Relaxed point defects in SnGe4O9 (C2)

Each is one defect in a periodic cell, named by the atoms that it adds and removes. Nearby atoms may have rearranged, and its site needn't be the most stable one. Unless it was free, the lattice is the bulk crystal's, which may come from another functional.

Cr in place of one Sn atom (CrGe20O45Sn4, atomic moments summing to 3.5 μB), loosely relaxed in HSE06:
70
Lattice="0.254 -5.7523 -8.4345 0.254 5.7523 -8.4345 9.3578 0 -4.1571" pbc="T T T"
O 8.964 -1.962 -17.46
O 5.347 0.989 -17.362
Sn 7.907 -0.14 -16.781
Cr 0.904 -0.265 -16.574
O 2.776 0.893 -16.407
O 6.808 -1.961 -16.165
Ge 5.177 -2.223 -15.496
Ge 8.926 3.466 -15.483
O 8.668 -3.604 -15.19
O 4.712 2.101 -15.137
O 4.648 -0.691 -14.757
O 1.72 -0.663 -14.67
Ge 3.201 0.441 -14.73
O 9.177 -0.878 -14.617
O 8.759 2.256 -14.243
Ge 8.604 -2.42 -13.92
O 7.01 -2.019 -13.235
O 3.497 0.947 -13.075
Ge 5.892 -3.481 -12.675
Sn 5.839 -0.088 -12.666
O 6.036 2.996 -12.701
O 9.552 -3.047 -12.563
O 2.195 -2.763 -12.649
Ge 2.271 2.257 -12.564
O 4.824 -1.966 -12.008
O 0.989 1.002 -12.035
O 8.374 1.098 -12.011
O 8.626 3.914 -11.957
Ge 3.212 -2.261 -11.329
Ge 7.002 3.529 -11.321
O 6.59 -3.618 -10.911
O 3.137 2.221 -10.943
O 3.529 5.004 -10.577
Ge 5.015 -5.42 -10.545
O 2.749 -0.751 -10.538
O 7.108 -0.811 -10.499
Ge 1.243 0.22 -10.491
Ge 8.593 0.211 -10.527
O 6.465 5.043 -10.537
O 3.076 -3.557 -10.171
O 6.761 2.311 -10.095
Ge 2.995 3.496 -9.777
Ge 6.602 -2.33 -9.721
O 1.378 3.808 -9.15
O 4.994 -2.02 -9.018
O 1.491 1.02 -8.969
O 8.847 1.022 -9.008
Ge 3.816 -3.497 -8.493
O 7.652 -2.795 -8.399
Sn 4.02 -0.08 -8.357
Ge 0.286 2.337 -8.446
Ge 7.602 2.268 -8.443
O 3.974 3.003 -8.423
O 2.778 -2.023 -7.865
O 6.361 0.987 -7.871
Ge 1.208 -2.39 -7.122
O 1.165 2.315 -6.806
O 0.647 -0.886 -6.411
O 5.269 -0.863 -6.376
O 8.224 -0.72 -6.38
Ge 6.748 0.243 -6.321
O 1.35 -3.647 -5.9
O 4.782 2.264 -5.88
Ge 0.969 3.508 -5.566
Ge 4.675 -2.319 -5.546
O 3.107 -1.962 -4.808
O 6.877 0.999 -4.757
Sn 2.103 -0.088 -4.098
O 4.386 0.986 -3.696
O 0.928 -2.025 -3.601

Cr in place of one Sn atom (CrGe20O45Sn4, charge -1, atomic moments summing to 2.7 μB), loosely relaxed in HSE06:
70
Lattice="0.254 -5.7523 -8.4345 0.254 5.7523 -8.4345 9.3578 0 -4.1571" pbc="T T T"
O 8.986 -1.992 -17.467
O 5.324 1.079 -17.363
Sn 8.009 -0.133 -16.7
Cr 1.107 -0.205 -16.436
O 2.87 0.737 -16.422
O 6.799 -1.913 -16.262
Ge 5.207 -2.097 -15.491
Ge 8.954 3.53 -15.505
O 4.621 2.159 -15.129
O 9.097 -0.83 -14.814
O 1.802 -0.686 -14.712
O 4.711 -0.578 -14.724
Ge 3.268 0.638 -14.651
O 1.925 2.053 -14.292
O 8.76 2.352 -14.232
Ge 8.762 -2.411 -13.773
O 7.007 -2.019 -13.26
O 3.596 0.912 -12.932
O 6.15 3.045 -12.811
Ge 5.866 -3.431 -12.73
O 2.196 -2.762 -12.689
Sn 5.861 -0.074 -12.673
Ge 2.374 2.285 -12.491
O 4.793 -1.937 -12.036
O 8.418 1.026 -12.018
O 1.036 1.076 -12.021
O 9.434 -4.32 -11.925
O 8.684 3.936 -11.897
Ge 3.186 -2.237 -11.355
Ge 7.004 3.616 -11.377
O 6.485 -3.604 -10.901
O 3.198 2.318 -10.868
Ge 5.062 -5.297 -10.566
O 2.692 -0.756 -10.568
Ge 8.55 0.054 -10.566
O 3.538 5.108 -10.568
O 6.439 5.094 -10.591
O 6.943 -0.777 -10.467
Ge 1.206 0.212 -10.503
O 3.044 -3.582 -10.248
O 6.729 2.371 -10.179
Ge 6.515 -2.323 -9.691
Ge 3.012 3.614 -9.736
O 8.786 0.97 -9.086
O 4.903 -1.989 -8.998
O 1.476 1.07 -9.019
O 1.412 3.913 -9.038
Ge 3.716 -3.478 -8.542
Ge 7.56 2.286 -8.549
O 7.621 -2.715 -8.385
Ge 0.279 2.335 -8.434
O 3.98 3.099 -8.391
Sn 4.209 0.041 -8.195
O 2.482 -2.227 -7.997
O 6.301 0.972 -7.971
Ge 0.936 -2.809 -7.312
O 1.197 2.284 -6.824
O 8.148 2.094 -6.734
O 0.3 -1.339 -6.489
O 5.347 -0.807 -6.448
O 8.319 -0.636 -6.412
Ge 6.964 0.486 -6.376
O 4.771 2.33 -5.942
Ge 4.728 -2.226 -5.586
Ge 0.978 3.491 -5.61
O 3.223 -1.901 -4.72
O 6.737 0.949 -4.728
Sn 2.215 -0.057 -4.087
O 4.329 1.042 -3.727
O 0.979 -2.006 -3.583

Cr in place of one Sn atom (CrGe20O45Sn4, charge -2, atomic moments summing to 3.4 μB), relaxed in HSE06:
70
Lattice="0.254 -5.7523 -8.4345 0.254 5.7523 -8.4345 9.3578 0 -4.1571" pbc="T T T"
Cr 9.281 0.056 -20.561
O 5.46 1.058 -17.472
O 8.98 -1.969 -17.44
Sn 7.979 -0.12 -16.654
O 3.017 0.909 -16.433
O 6.783 -1.962 -16.173
Ge 5.181 -2.331 -15.501
Ge 8.964 3.482 -15.461
O 4.999 2.18 -15.215
O 8.754 -3.487 -15.067
O 9.103 -0.744 -14.827
O 1.505 -0.603 -14.837
Ge 3.067 0.342 -14.8
O 4.495 -0.867 -14.746
O 8.775 2.22 -14.273
Ge 8.945 -2.376 -13.653
O 7.14 -2.084 -13.205
O 3.494 0.919 -13.191
O 2.318 -2.565 -12.772
Sn 5.957 -0.209 -12.807
Ge 2.319 2.283 -12.667
Ge 6.044 -3.5 -12.594
O 5.981 2.818 -12.64
O 9.456 -3.832 -12.352
O 1.013 1.072 -12.11
O 4.919 -1.958 -11.957
O 8.401 1.087 -11.994
O 8.511 3.804 -11.925
Ge 3.273 -2.244 -11.344
Ge 6.921 3.369 -11.257
O 3.117 2.216 -10.984
O 6.845 -3.53 -10.912
O 2.735 -0.725 -10.552
Ge 1.205 0.266 -10.564
O 6.378 4.928 -10.605
Ge 4.937 -5.532 -10.542
O 7.093 -0.729 -10.474
Ge 8.612 0.225 -10.487
O 3.463 4.97 -10.529
O 3.063 -3.495 -10.163
O 6.821 2.202 -9.979
Ge 2.932 3.453 -9.76
Ge 6.631 -2.279 -9.723
O 4.997 -1.981 -9.081
O 1.328 3.754 -9.132
O 1.488 0.996 -8.999
O 8.931 1.013 -8.947
Ge 3.905 -3.498 -8.474
O 7.653 -2.705 -8.366
Sn 3.798 -0.176 -8.429
Ge 0.29 2.348 -8.449
O 3.951 2.906 -8.427
Ge 7.689 2.298 -8.294
O 2.771 -2.058 -7.856
O 6.451 1.015 -7.788
Ge 1.041 -2.481 -7.366
O 1.162 2.289 -6.79
O 0.631 -0.946 -6.332
O 5.292 -0.851 -6.28
O 8.245 -0.728 -6.331
Ge 6.744 0.209 -6.275
O 1.398 -3.569 -5.956
O 4.945 2.187 -5.83
Ge 0.946 3.56 -5.631
Ge 4.737 -2.358 -5.539
O 3.169 -1.984 -4.804
O 6.945 0.802 -4.629
Sn 1.925 -0.16 -4.359
O 0.945 -1.984 -3.619
O 4.466 1.069 -3.619

Cr in place of one Sn atom (CrGe20O45Sn4, charge -3, atomic moments summing to 2.7 μB), loosely relaxed in HSE06:
70
Lattice="0.254 -5.7523 -8.4345 0.254 5.7523 -8.4345 9.3578 0 -4.1571" pbc="T T T"
O 9.769 0.062 -19.432
O 9.039 -1.995 -17.495
O 5.488 0.947 -17.246
Sn 7.945 -0.127 -17.12
O 6.809 -1.967 -16.378
O 3.031 0.808 -16.152
Ge 5.323 -2.329 -15.494
Ge 8.915 3.538 -15.369
O 5.139 2.269 -15.061
Ge 2.092 0.471 -14.7
O 9.509 -1.256 -14.556
O 4.733 -0.963 -14.646
O 8.79 2.254 -14.226
Ge 1.433 -1.937 -13.992
Ge 8.927 -2.755 -13.726
O 3.29 0.92 -13.275
O 7.371 -2.236 -13.03
Sn 5.344 0.104 -13.023
O 2.209 -2.827 -12.561
O 5.76 3.07 -12.554
Ge 6.153 -3.49 -12.473
Ge 2.287 2.318 -12.517
O 8.401 3.832 -12.171
O 4.932 -2.056 -12.024
O 1.068 0.96 -11.95
O 8.483 1.065 -12.02
Ge 3.343 -2.415 -11.295
Ge 6.892 3.545 -11.325
O 3.166 2.308 -10.91
O 6.799 -3.604 -10.744
O 2.91 -0.836 -10.547
Ge 1.342 0.07 -10.451
Ge 8.669 0.227 -10.524
O 6.394 5.049 -10.488
Ge 4.867 -5.364 -10.435
O 7.236 -0.797 -10.436
O 3.516 4.998 -10.438
O 6.815 2.253 -10.174
O 3.36 -3.68 -10.061
Ge 6.693 -2.254 -9.637
Ge 2.958 3.519 -9.65
O 1.313 3.882 -9.095
O 0.49 -4.166 -9.049
O 5.08 -1.999 -8.974
O 1.53 1.027 -8.995
O 8.905 1.022 -8.976
Ge 7.63 2.294 -8.535
Ge 0.308 2.366 -8.416
O 7.693 -2.73 -8.291
Sn 4.12 -0.169 -8.345
O 3.909 2.917 -8.293
Ge 3.924 -3.617 -8.207
O 6.366 0.89 -8.083
O 2.879 -2.115 -7.713
Ge 1.063 -2.293 -7.294
O 1.147 2.501 -6.77
O 8.031 2.048 -6.734
Ge 6.7 0.604 -6.359
O 5.248 -0.653 -6.304
O 8.165 -0.63 -6.282
O 0.841 -0.732 -6.208
O 5.33 2.054 -5.915
O 1.207 -3.51 -5.833
Ge 4.651 -2.139 -5.543
O 3.041 -1.929 -4.825
O 7.022 0.748 -4.569
Cr 8.793 -0.096 -4.354
Sn 1.824 -0.071 -4.299
O 4.561 1.036 -3.632
O 0.903 -1.966 -3.537

Cr in place of one Sn atom (CrGe20O45Sn4, charge -4, atomic moments summing to 1.9 μB), loosely relaxed in HSE06:
70
Lattice="0.254 -5.7523 -8.4345 0.254 5.7523 -8.4345 9.3578 0 -4.1571" pbc="T T T"
O 9.062 -2.036 -17.44
O 5.459 1.003 -17.308
Sn 8.12 -0.197 -16.735
O 6.829 -2.03 -16.35
O 3.036 0.772 -16.152
Ge 5.333 -2.366 -15.478
Ge 8.957 3.572 -15.369
O 0.467 -0.064 -15.212
O 5.134 2.266 -15.138
O 9.155 -0.798 -14.864
O 4.776 -0.975 -14.651
Ge 2.122 0.473 -14.678
O 8.821 2.266 -14.245
Ge 1.433 -1.93 -13.99
Ge 8.982 -2.701 -13.728
O 3.346 0.937 -13.278
O 7.317 -2.258 -13.086
Sn 5.374 0.026 -12.978
O 2.208 -2.86 -12.582
Ge 2.349 2.372 -12.554
O 5.814 2.982 -12.615
Ge 6.145 -3.495 -12.459
O 8.403 3.782 -12.148
O 4.881 -2.041 -12.001
O 1.092 1.113 -12.021
O 8.514 1.053 -12.033
Ge 3.274 -2.39 -11.276
Ge 6.888 3.474 -11.329
O 3.214 2.337 -10.935
O 6.831 -3.59 -10.753
O 2.758 -0.809 -10.581
O 7.287 -0.82 -10.462
Ge 1.246 0.198 -10.516
Ge 8.71 0.212 -10.538
O 6.379 4.957 -10.528
Ge 4.96 -5.461 -10.446
O 3.518 5.012 -10.408
O 6.845 2.189 -10.169
O 3.179 -3.606 -10.024
Ge 2.975 3.516 -9.65
Ge 6.701 -2.255 -9.639
O 5.068 -1.96 -9.051
O 1.331 3.858 -9.109
O 8.928 0.987 -8.972
O 1.552 1.071 -9.025
O 0.348 -4.185 -8.788
Ge 7.644 2.243 -8.513
Ge 0.327 2.374 -8.417
Ge 3.872 -3.637 -8.261
O 7.679 -2.673 -8.26
Sn 4.087 -0.198 -8.345
O 3.927 2.908 -8.295
O 6.379 0.857 -8.078
O 2.871 -2.114 -7.732
Ge 1.052 -2.312 -7.331
O 1.159 2.505 -6.767
O 8.055 1.984 -6.706
O 5.255 -0.681 -6.325
Ge 6.701 0.597 -6.341
O 0.907 -0.697 -6.237
O 8.166 -0.64 -6.226
O 1.259 -3.507 -5.854
O 5.295 2.005 -5.917
Ge 4.689 -2.181 -5.579
O 3.096 -1.909 -4.837
O 6.945 0.694 -4.539
Cr 8.72 -0.105 -4.264
Sn 1.847 -0.014 -4.328
O 0.93 -1.905 -3.561
O 4.53 1.076 -3.573
